Relaxed point defects in Sc2Zr8O19 (P-4m2)

Each is one defect in a periodic cell, named by the atoms that it adds and removes. Nearby atoms may have rearranged, and its site needn't be the most stable one. Unless it was free, the lattice is the bulk crystal's, which may come from another functional.

F in place of one O atom (FO151Sc16Zr64, charge +1), loosely relaxed in r2SCAN:
232
Lattice="7.1942 7.1942 0 -7.1942 7.1942 0 0 0 25.4774" pbc="T T T"
O -3.416 3.593 0.03
O -0.203 3.587 0.027
O 1.8 5.157 0.028
O -1.833 5.647 0.031
O 5.419 5.645 0.031
O 0.193 7.179 0.038
O 3.399 7.184 0.039
O -6.953 7.271 0.033
O -3.841 7.278 0.033
O 1.794 9.207 0.024
O -3.399 10.775 0.024
O -0.183 10.794 0.03
F 1.792 2.169 0.113
O 5.372 8.749 0.06
O -1.772 8.751 0.059
Zr -3.607 5.409 1.289
Zr -0.009 5.391 1.285
Zr 3.602 5.391 1.286
Zr 0.017 8.995 1.289
Zr 3.575 8.993 1.287
Zr 0.007 12.601 1.287
Zr -0.099 1.801 1.357
Zr -3.502 8.996 1.356
O -5.4 5.663 2.43
O -5.395 8.758 2.407
O -1.833 2.019 2.483
O -1.801 5.161 2.454
O 1.792 5.593 2.458
O 1.8 8.76 2.46
O -1.774 9.217 2.482
O -1.794 12.355 2.454
O 0.139 3.578 2.646
O 3.453 3.585 2.644
O -3.412 7.202 2.642
O -0.155 7.186 2.639
O 3.747 7.177 2.639
O 7.006 7.207 2.643
O 0.176 10.804 2.625
O 3.419 10.81 2.626
Zr 1.797 3.609 3.83
Zr -1.814 3.618 3.895
Zr -5.397 7.214 3.859
Zr -1.778 7.197 3.864
Zr 1.796 7.185 3.871
Zr 5.371 7.196 3.864
Zr -1.787 10.812 3.895
Zr 1.797 10.79 3.854
O 1.794 1.919 4.954
O 1.798 5.281 4.981
O -1.808 5.506 4.982
O 5.395 5.506 4.982
O -1.789 8.889 4.985
O 5.385 8.889 4.985
O 1.793 9.098 4.977
O 1.798 12.494 4.961
O -3.464 3.602 5.321
O -0.159 3.603 5.323
O -7.05 7.204 5.315
O -3.747 7.206 5.316
O 0.143 7.19 5.319
O 3.448 7.193 5.321
O -3.443 10.795 5.322
O -0.139 10.799 5.322
Zr -0.002 1.804 6.425
Zr -3.604 5.41 6.428
Zr 0 5.395 6.438
Zr 3.594 5.394 6.438
Zr -3.596 8.998 6.426
Zr -0.001 8.993 6.434
Zr 3.595 8.993 6.435
Zr 0.004 12.604 6.428
O -1.797 1.853 7.497
O -5.398 5.447 7.489
O -1.804 5.351 7.494
O 1.796 5.454 7.498
O 1.798 8.942 7.496
O -5.397 8.952 7.484
O -1.804 9.047 7.497
O -1.795 12.544 7.494
O -3.57 7.196 7.95
O 7.164 7.199 7.949
O 0.03 3.606 7.954
O 3.565 3.608 7.953
O -0.034 7.2 7.952
O 3.63 7.198 7.953
O 0.031 10.789 7.952
O 3.564 10.792 7.952
Zr -1.801 3.599 9.006
Zr 1.798 3.599 9.04
Zr -5.397 7.198 9.004
Zr -1.802 7.197 9.038
Zr 1.798 7.197 9.007
Zr 5.397 7.196 9.038
Zr -1.798 10.793 9.005
Zr 1.797 10.792 9.038
O 1.798 1.802 10.045
O -5.396 5.397 10.043
O -1.797 5.401 10.047
O 1.799 5.394 10.049
O 5.394 5.4 10.047
O -1.797 8.992 10.049
O 1.798 8.999 10.048
O 5.394 8.992 10.049
O -3.588 3.6 10.601
O -0.008 3.598 10.603
O -7.186 7.196 10.597
O -3.605 7.197 10.598
O 0.011 7.196 10.599
O 3.586 7.196 10.599
O -3.589 10.792 10.602
O -0.009 10.794 10.601
Sc -0.001 1.8 11.403
Sc -3.597 5.399 11.402
Sc 0 5.397 11.402
Sc 3.598 5.397 11.402
Sc -3.595 8.994 11.404
Sc 0 8.995 11.402
Sc 3.597 8.994 11.402
Sc 0 12.592 11.402
O -1.797 1.797 12.739
O 1.799 1.8 12.741
O -5.395 5.396 12.736
O -1.799 5.399 12.738
O 1.799 5.394 12.74
O 5.397 5.399 12.737
O -1.799 8.991 12.74
O 1.799 8.995 12.739
Sc -1.798 3.598 14.068
Sc 1.8 3.599 14.074
Sc -5.395 7.193 14.069
Sc -1.799 7.194 14.076
Sc 1.799 7.195 14.068
Sc 5.397 7.194 14.076
Sc -1.799 10.792 14.068
Sc 1.799 10.791 14.076
O -3.593 3.598 14.873
O -0.001 3.597 14.867
O -7.19 7.193 14.873
O -3.6 7.193 14.871
O 0.003 7.197 14.871
O 3.595 7.197 14.869
O -3.594 10.791 14.869
O -0.002 10.792 14.87
O -1.797 1.799 15.436
O -5.395 5.395 15.427
O -1.797 5.396 15.43
O 1.8 5.397 15.434
O 5.396 5.396 15.43
O -5.395 8.992 15.445
O -1.798 8.993 15.436
O 1.799 8.995 15.432
Zr -0.001 1.798 16.457
Zr -3.598 5.396 16.451
Zr 0 5.392 16.452
Zr 3.599 5.392 16.452
Zr -3.595 8.993 16.457
Zr 0.003 8.991 16.453
Zr 3.596 8.991 16.453
Zr 0.002 12.59 16.451
O 0.062 3.595 17.514
O 3.539 3.596 17.515
O -3.528 7.195 17.52
O -0.061 7.191 17.517
O 3.662 7.191 17.516
O 7.128 7.195 17.52
O 0.071 10.79 17.517
O 3.53 10.791 17.519
O -1.801 1.835 17.994
O -5.394 5.434 17.979
O -1.799 5.36 17.985
O 1.801 5.423 17.996
O 1.801 8.95 17.989
O -5.393 8.957 18.022
O -1.793 9.029 17.993
O -1.794 12.554 17.985
Zr -1.79 3.601 19.026
Zr -5.393 7.18 19.039
Zr 1.801 7.188 19.028
Zr -1.801 10.794 19.026
Zr 1.801 3.596 19.077
Zr -1.804 7.198 19.056
Zr 5.407 7.198 19.056
Zr 1.801 10.789 19.053
O -3.506 3.592 20.168
O -0.075 3.597 20.156
O -7.111 7.188 20.169
O -3.675 7.192 20.168
O 0.082 7.198 20.163
O 3.52 7.202 20.162
O -3.517 10.787 20.157
O -0.085 10.79 20.167
O 1.802 5.275 20.54
O -1.798 5.526 20.517
O 5.397 5.526 20.517
O -1.803 8.856 20.544
O 5.407 8.855 20.544
O 1.8 9.132 20.532
O 1.803 12.45 20.51
O 1.8 1.928 20.599
Zr -0.01 1.798 21.64
Zr -3.589 5.376 21.607
Zr -0.017 5.42 21.604
Zr 3.619 5.421 21.603
Zr -3.583 8.992 21.64
Zr 0.003 8.987 21.625
Zr 3.598 8.988 21.625
Zr -0.002 12.569 21.605
O 0.176 3.629 22.762
O 3.425 3.633 22.762
O -3.453 7.181 22.789
O -0.202 7.199 22.79
O 3.802 7.195 22.79
O 7.053 7.184 22.789
O 0.179 10.769 22.789
O 3.421 10.773 22.79
O -1.769 1.965 23.027
O -1.814 5.23 22.999
O -5.397 5.517 22.969
O 1.797 5.573 23.008
O 1.803 8.805 23
O -1.83 9.16 23.026
O -1.774 12.424 22.999
O -5.391 8.886 23.149
Zr 1.8 3.7 24.054
Zr -1.822 7.205 24.149
Zr 5.422 7.203 24.148
Zr 1.799 10.775 24.145
Zr -1.81 3.609 24.244
Zr -5.396 7.114 24.183
Zr -1.788 10.802 24.245
Zr 1.796 7.203 24.267
O 1.802 12.373 25.473

F in place of one O atom (FO151Sc16Zr64, charge +1), relaxed in HSE06:
232
Lattice="7.1942 7.1942 0 -7.1942 7.1942 0 0 0 25.4774" pbc="T T T"
O -3.419 3.593 0.026
O -0.208 3.588 0.024
O 1.801 5.158 0.026
O -1.838 5.647 0.03
O 5.422 5.646 0.03
O 0.194 7.176 0.034
O 3.398 7.182 0.036
O -6.951 7.274 0.028
O -3.842 7.282 0.028
O 1.793 9.204 0.024
O -3.395 10.775 0.021
O -0.181 10.796 0.026
F 1.791 2.175 0.108
O 5.368 8.748 0.06
O -1.767 8.75 0.059
Zr -3.608 5.411 1.286
Zr -0.01 5.389 1.281
Zr 3.603 5.39 1.283
Zr 0.02 8.994 1.285
Zr 3.574 8.992 1.283
Zr 0.007 12.604 1.284
Zr -0.107 1.8 1.357
Zr -3.495 8.995 1.355
O -5.4 5.665 2.424
O -5.395 8.758 2.398
O -1.793 12.357 2.449
O -1.838 2.019 2.478
O -1.801 5.163 2.45
O 1.792 5.587 2.454
O 1.8 8.761 2.457
O -1.77 9.216 2.478
O 0.137 3.575 2.639
O 3.454 3.584 2.637
O -3.408 7.203 2.634
O -0.154 7.185 2.63
O 3.746 7.175 2.631
O 7.002 7.209 2.635
O 0.179 10.807 2.617
O 3.416 10.814 2.617
Zr 1.796 3.606 3.824
Zr -1.815 3.618 3.889
Zr -5.398 7.217 3.853
Zr -1.777 7.196 3.859
Zr 1.796 7.182 3.865
Zr 5.37 7.196 3.859
Zr -1.787 10.813 3.889
Zr 1.798 10.791 3.85
O 1.793 1.917 4.946
O 1.798 5.281 4.972
O -1.809 5.504 4.974
O 5.396 5.504 4.974
O -1.789 8.891 4.977
O 5.385 8.891 4.977
O 1.793 9.095 4.968
O 1.798 12.497 4.951
O -3.467 3.602 5.31
O -0.156 3.604 5.314
O -7.054 7.204 5.307
O -3.743 7.207 5.307
O 0.139 7.189 5.31
O 3.453 7.192 5.31
O -3.447 10.795 5.313
O -0.136 10.799 5.311
Zr -0.004 1.804 6.419
Zr -3.603 5.409 6.42
Zr 0 5.394 6.431
Zr 3.595 5.394 6.431
Zr -3.596 8.998 6.419
Zr -0.001 8.993 6.426
Zr 3.596 8.993 6.427
Zr 0.004 12.603 6.421
O -1.798 1.85 7.486
O -5.397 5.445 7.478
O -1.803 5.352 7.483
O 1.797 5.451 7.487
O 1.798 8.944 7.485
O -5.396 8.953 7.473
O -1.803 9.044 7.486
O -1.795 12.546 7.483
O 0.029 3.605 7.945
O 3.566 3.607 7.944
O -3.571 7.195 7.94
O -0.033 7.199 7.942
O 3.628 7.197 7.943
O 7.165 7.198 7.94
O 0.03 10.789 7.942
O 3.565 10.791 7.942
Zr -1.803 3.599 8.993
Zr 1.798 3.599 9.03
Zr -5.397 7.197 8.992
Zr -1.802 7.196 9.028
Zr 1.797 7.197 8.996
Zr 5.397 7.196 9.028
Zr -1.797 10.793 8.993
Zr 1.798 10.791 9.028
O -1.799 1.798 10.037
O 1.798 1.802 10.033
O -5.396 5.396 10.031
O -1.798 5.4 10.036
O 1.799 5.395 10.038
O 5.394 5.4 10.036
O -1.798 8.992 10.037
O 1.799 8.998 10.038
O -3.589 3.599 10.589
O -0.007 3.598 10.591
O -7.187 7.196 10.585
O -3.604 7.196 10.586
O 0.01 7.196 10.587
O 3.588 7.196 10.588
O -3.59 10.792 10.59
O -0.007 10.794 10.589
Sc -0.002 1.799 11.388
Sc -3.597 5.398 11.387
Sc -0.001 5.397 11.387
Sc 3.598 5.397 11.387
Sc -3.595 8.994 11.388
Sc 0 8.994 11.387
Sc 3.598 8.994 11.388
Sc 0 12.592 11.387
O -1.798 1.797 12.741
O 1.799 1.8 12.743
O -5.396 5.396 12.738
O -1.8 5.399 12.74
O 1.799 5.394 12.741
O 5.397 5.399 12.74
O -1.799 8.991 12.741
O 1.799 8.995 12.741
Sc -1.798 3.598 14.083
Sc 1.799 3.599 14.09
Sc -5.395 7.194 14.085
Sc -1.798 7.194 14.092
Sc 1.799 7.194 14.082
Sc 5.397 7.195 14.092
Sc -1.798 10.792 14.083
Sc 1.799 10.791 14.091
O -3.593 3.597 14.887
O -0.002 3.597 14.884
O -7.19 7.194 14.889
O -3.599 7.194 14.888
O 0.003 7.197 14.886
O 3.595 7.197 14.885
O -3.594 10.791 14.884
O -0.003 10.791 14.887
O -5.395 5.394 15.441
O -1.798 5.396 15.444
O 1.799 5.397 15.449
O 5.396 5.396 15.444
O -1.799 8.993 15.45
O 1.799 8.994 15.446
O -1.797 1.799 15.45
O 1.799 1.798 15.461
Zr -0.002 1.799 16.471
Zr -3.598 5.395 16.464
Zr -0.001 5.394 16.465
Zr 3.599 5.393 16.465
Zr -3.594 8.994 16.471
Zr 0.003 8.99 16.466
Zr 3.596 8.99 16.467
Zr 0.002 12.59 16.464
O 0.054 3.596 17.525
O 3.545 3.597 17.526
O -3.534 7.195 17.53
O -0.056 7.191 17.529
O 3.656 7.191 17.528
O 7.134 7.196 17.53
O 0.066 10.79 17.529
O 3.534 10.791 17.529
O -1.801 1.832 18.006
O -5.394 5.432 17.991
O -1.8 5.363 17.996
O 1.8 5.421 18.007
O -5.393 8.96 18.037
O -1.792 9.027 18.006
O 1.801 8.953 18
O -1.793 12.557 17.996
Zr -1.791 3.601 19.034
Zr -5.393 7.18 19.048
Zr 1.801 7.188 19.036
Zr -1.801 10.795 19.034
Zr 1.801 3.599 19.089
Zr -1.805 7.198 19.067
Zr 5.407 7.198 19.066
Zr 1.801 10.788 19.065
O -3.509 3.593 20.174
O -0.072 3.598 20.162
O -7.113 7.188 20.174
O -3.672 7.192 20.174
O 0.078 7.198 20.17
O 3.524 7.201 20.17
O -3.52 10.788 20.162
O -0.082 10.791 20.174
O 1.802 5.281 20.546
O -1.798 5.522 20.524
O 5.397 5.522 20.524
O 1.8 9.127 20.54
O 1.803 12.455 20.517
O 1.8 1.923 20.608
O -1.803 8.861 20.553
O 5.408 8.86 20.553
Zr -0.009 1.799 21.648
Zr -3.589 5.374 21.614
Zr -0.017 5.42 21.611
Zr 3.619 5.421 21.61
Zr -3.584 8.993 21.648
Zr 0.005 8.988 21.632
Zr 3.597 8.988 21.632
Zr -0.002 12.568 21.612
O 0.175 3.631 22.763
O 3.426 3.635 22.763
O -3.457 7.179 22.795
O -0.203 7.2 22.794
O 3.804 7.196 22.793
O 7.058 7.183 22.795
O 0.177 10.768 22.795
O 3.425 10.772 22.796
O -1.766 1.964 23.031
O -1.814 5.232 23.003
O -5.397 5.511 22.973
O 1.797 5.575 23.01
O 1.804 8.807 23.004
O -1.834 9.159 23.031
O -1.773 12.426 23.002
O -5.39 8.885 23.156
Zr 1.801 3.707 24.049
Zr -1.822 7.206 24.15
Zr 5.421 7.204 24.148
Zr 1.8 10.772 24.147
Zr -1.812 3.609 24.243
Zr -5.396 7.109 24.178
Zr -1.788 10.803 24.243
Zr 1.797 7.203 24.264
O 1.802 12.375 25.472

One O vacancy (O151Sc16Zr64, net moment 0.6 μB), relaxed in r2SCAN:
231
Lattice="7.1942 7.1942 0 -7.1942 7.1942 0 0 0 25.4774" pbc="T T T"
O -5.396 5.439 0.18
O -1.799 5.396 0.161
O 1.799 5.353 0.18
O 5.396 5.396 0.161
O -1.739 8.993 0.152
O 1.799 8.993 0.167
O 5.336 8.993 0.152
O 1.799 1.799 0.71
Zr -0.144 1.799 1.285
Zr -3.586 5.395 1.296
Zr -0.011 5.396 1.296
Zr 3.609 5.396 1.296
Zr -3.453 8.993 1.285
Zr 0.026 8.993 1.326
Zr 3.572 8.993 1.326
Zr -0.011 12.589 1.296
O -3.582 3.59 2.54
O 0.045 3.585 2.515
O 3.552 3.585 2.515
O -7.149 7.206 2.515
O -3.642 7.206 2.515
O -0.016 7.201 2.54
O 3.613 7.201 2.54
O -0.016 10.785 2.54
O -1.799 5.396 2.635
O 5.396 5.396 2.635
O 1.799 5.459 2.627
O -1.793 8.993 2.648
O 1.799 8.993 2.633
O 5.39 8.993 2.648
O 1.799 12.526 2.627
O 1.799 1.799 3.791
Zr -1.784 3.604 3.882
Zr 1.799 3.778 3.873
Zr -5.396 7.013 3.873
Zr -1.813 7.187 3.882
Zr 1.799 7.217 3.881
Zr 5.41 7.187 3.882
Zr -1.813 10.798 3.882
Zr 1.799 10.769 3.881
O -1.794 1.799 5.087
O -1.799 5.396 5.086
O 5.396 5.396 5.086
O 1.799 5.474 5.112
O -1.803 8.993 5.087
O 1.799 8.993 5.085
O 1.799 12.512 5.112
O -3.575 3.587 5.211
O 0.052 3.579 5.218
O 3.545 3.579 5.218
O -7.143 7.212 5.218
O -3.649 7.212 5.218
O -0.022 7.205 5.211
O 3.619 7.205 5.211
O -0.022 10.781 5.211
Zr 0.025 8.993 6.432
Zr 3.572 8.993 6.432
Zr -0.152 1.799 6.479
Zr -3.59 5.398 6.467
Zr -0.007 5.393 6.467
Zr 3.604 5.393 6.467
Zr -3.445 8.993 6.479
Zr -0.007 12.592 6.467
O 1.799 1.799 6.945
O 1.799 5.326 7.554
O -1.799 5.396 7.557
O 5.396 5.396 7.557
O -5.396 5.466 7.554
O -1.716 8.993 7.585
O 1.799 8.993 7.555
O 5.313 8.993 7.585
O -0.02 0.048 7.898
O -0.02 3.549 7.898
O -3.62 3.634 7.876
O -3.577 7.243 7.898
O 0.023 7.157 7.876
O 3.574 7.157 7.876
O -3.577 10.743 7.898
O 0.023 10.828 7.876
Zr 1.799 3.686 9.033
Zr -5.396 7.106 9.033
Zr 1.799 7.216 9.041
Zr 1.799 10.769 9.041
Zr -1.815 3.601 9.062
Zr -1.782 7.19 9.062
Zr 5.379 7.19 9.062
Zr -1.782 10.795 9.062
O 1.799 1.799 9.821
O -1.764 1.799 10.07
O -1.799 5.396 10.072
O 1.799 5.433 10.074
O 5.396 5.396 10.072
O -1.833 8.993 10.07
O 1.799 8.993 10.068
O 1.799 12.552 10.074
O -3.579 3.584 10.528
O 0.03 3.616 10.547
O 3.567 3.616 10.547
O -7.164 7.176 10.547
O -3.627 7.176 10.547
O -0.018 7.207 10.528
O 3.615 7.207 10.528
O -0.018 10.778 10.528
Sc 0 1.799 11.381
Sc -3.594 5.378 11.43
Sc -0.003 5.414 11.43
Sc 3.6 5.414 11.43
Sc -3.597 8.993 11.381
Sc -0.01 8.993 11.437
Sc 3.608 8.993 11.437
Sc -0.003 12.572 11.43
O 1.799 1.799 12.649
O -1.774 1.799 12.709
O -5.396 5.398 12.716
O -1.799 5.396 12.716
O 1.799 5.394 12.716
O 5.396 5.396 12.716
O -1.824 8.993 12.709
O 1.799 8.993 12.713
Sc -1.804 3.595 14.013
Sc 1.799 3.603 14.006
Sc -5.396 7.188 14.006
Sc -1.793 7.196 14.013
Sc 1.799 7.198 14.013
Sc 5.391 7.196 14.013
Sc -1.793 10.789 14.013
Sc 1.799 10.787 14.013
O 0.001 0.001 14.823
O -3.597 3.596 14.844
O 0.001 3.596 14.823
O 3.596 3.596 14.823
O -3.599 7.195 14.823
O 0 7.195 14.844
O 3.597 7.195 14.844
O 0 10.79 14.844
O -1.799 1.799 15.408
O 1.799 1.799 15.407
O -5.396 5.401 15.408
O -1.799 5.396 15.407
O 1.799 5.39 15.408
O 5.396 5.396 15.407
O -1.798 8.993 15.408
O 1.799 8.993 15.41
Zr -0.003 1.799 16.394
Zr -3.597 5.395 16.395
Zr 0 5.396 16.395
Zr 3.597 5.396 16.395
Zr -3.594 8.993 16.394
Zr 0.002 8.993 16.4
Zr 3.595 8.993 16.4
Zr 0 12.589 16.395
O -0.003 0.003 17.459
O -0.003 3.594 17.459
O -3.594 7.197 17.459
O 0.004 7.191 17.467
O 3.593 7.191 17.467
O -3.594 10.789 17.459
O 0.004 10.794 17.467
O 3.593 10.794 17.467
O 1.799 1.799 18.039
O -5.396 5.4 18.001
O -1.799 5.396 17.995
O 1.799 5.391 18.001
O 5.396 5.396 17.995
O -1.792 8.993 17.997
O 1.799 8.993 17.999
O 5.389 8.993 17.997
Zr -1.795 3.598 19.002
Zr 1.799 3.606 19.019
Zr -5.396 7.185 19.019
Zr -1.802 7.194 19.002
Zr 1.799 7.194 19.005
Zr 5.399 7.194 19.002
Zr -1.802 10.792 19.002
Zr 1.799 10.792 19.005
O 0.001 3.601 20.085
O 3.596 3.601 20.085
O -3.598 7.191 20.085
O -0.003 7.2 20.087
O 3.6 7.2 20.087
O -0.003 10.786 20.087
O 3.6 10.786 20.087
O 0.001 14.385 20.085
O -1.791 1.799 20.58
O -1.799 5.396 20.572
O 1.799 5.404 20.579
O 5.396 5.396 20.572
O -1.806 8.993 20.58
O 1.799 8.993 20.579
O 1.799 12.582 20.579
O 1.799 1.799 20.689
Zr -0.025 1.799 21.639
Zr -3.594 5.396 21.599
Zr -0.003 5.396 21.599
Zr 3.6 5.396 21.599
Zr -3.572 8.993 21.639
Zr 0 8.993 21.599
Zr 3.597 8.993 21.599
Zr -0.003 12.59 21.599
O -3.592 3.593 22.712
O 0.012 3.606 22.708
O 3.585 3.606 22.708
O -7.183 7.185 22.708
O -3.609 7.185 22.708
O -0.005 7.198 22.712
O 3.602 7.198 22.712
O -0.005 10.787 22.712
O -1.785 1.799 23.131
O -1.799 5.396 23.123
O 1.799 5.408 23.136
O 5.396 5.396 23.123
O -1.812 8.993 23.131
O 1.799 8.993 23.134
O 1.799 12.577 23.136
O 1.799 1.799 23.381
Zr -1.812 3.605 24.185
Zr 1.799 3.666 24.228
Zr -5.396 7.125 24.228
Zr -1.785 7.187 24.185
Zr 1.799 7.207 24.203
Zr 5.382 7.187 24.185
Zr -1.785 10.799 24.185
Zr 1.799 10.779 24.203
O -0.02 0.036 25.334
O -0.02 3.561 25.334
O -3.577 7.23 25.334
O -3.577 10.756 25.334
O -3.612 3.621 25.355
O 0.015 7.17 25.355
O 3.582 7.17 25.355
O 0.015 10.815 25.355
